Relaxed crystal structures

MnTeO4 (P21/c), relaxed in PBE+U:
{"group": "P2_1/c", "cell": {"a": 5.818, "b": 4.849, "c": 5.674, "beta": 111.26}, "sites": [["Mn", "2a", 0, 0, 0], ["Te", "2d", 0.5, 0, 0.5], ["O", "4e", 0.815, 0.3324, 0.1257], ["O", "4e", 0.3608, 0.2732, 0.6818]]}

MnFeTeO6 (P42nm), relaxed in r2SCAN+U:
{"group": "P4_2nm", "cell": {"a": 4.68, "c": 8.951}, "sites": [["Te", "2a", 0, 0, 0], ["Mn", "2a", 0, 0, 0.3359], ["Fe", "2a", 0, 0, 0.6662], ["O", "4c", 0.2987, 0.2987, 1.0003], ["O", "4c", 0.3112, 0.3112, 0.3408], ["O", "4c", 0.3125, 0.3125, 0.666]]}

MgMnO2 (C2/c), relaxed in PBE+U:
{"group": "C2/c", "cell": {"a": 10.769, "b": 6.226, "c": 5.363, "beta": 109.72}, "sites": [["Mn", "8f", 0.1242, 0.1246, -0.0051], ["Mg", "8f", 0.125, 0.6229, 0.0012], ["O", "4e", 0, 0.1406, 0.25], ["O", "4e", 0, 0.6133, 0.25], ["O", "8f", 0.2472, 0.375, 0.2602]]}

ZnMn4O5 (I-4), relaxed in PBE+U:
{"group": "I-4", "cell": {"a": 7.544, "c": 4.773}, "sites": [["Zn", "2a", 0, 0, 0], ["Mn", "8g", 0.2015, 0.3979, -0.001], ["O", "2d", 0, 0.5, 0.75], ["O", "8g", 0.0958, 0.1948, 0.242]]}

CdMn4O5 (I-4), relaxed in PBE+U:
{"group": "I-4", "cell": {"a": 7.745, "c": 4.829}, "sites": [["Cd", "2a", 0, 0, 0], ["Mn", "8g", 0.1963, 0.4015, 0.0002], ["O", "2d", 0, 0.5, 0.75], ["O", "8g", 0.1061, 0.209, 0.2649]]}

MgMn2O4 (I41/amd), relaxed in PBE+U:
{"group": "I4_1/amd", "origin": 2, "cell": {"a": 5.786, "c": 9.526}, "sites": [["Mg", "4a", 0, 0.75, 0.125], ["Mn", "8d", 0, 0, 0.5], ["O", "16h", 0, 0.4761, 0.2531]]}
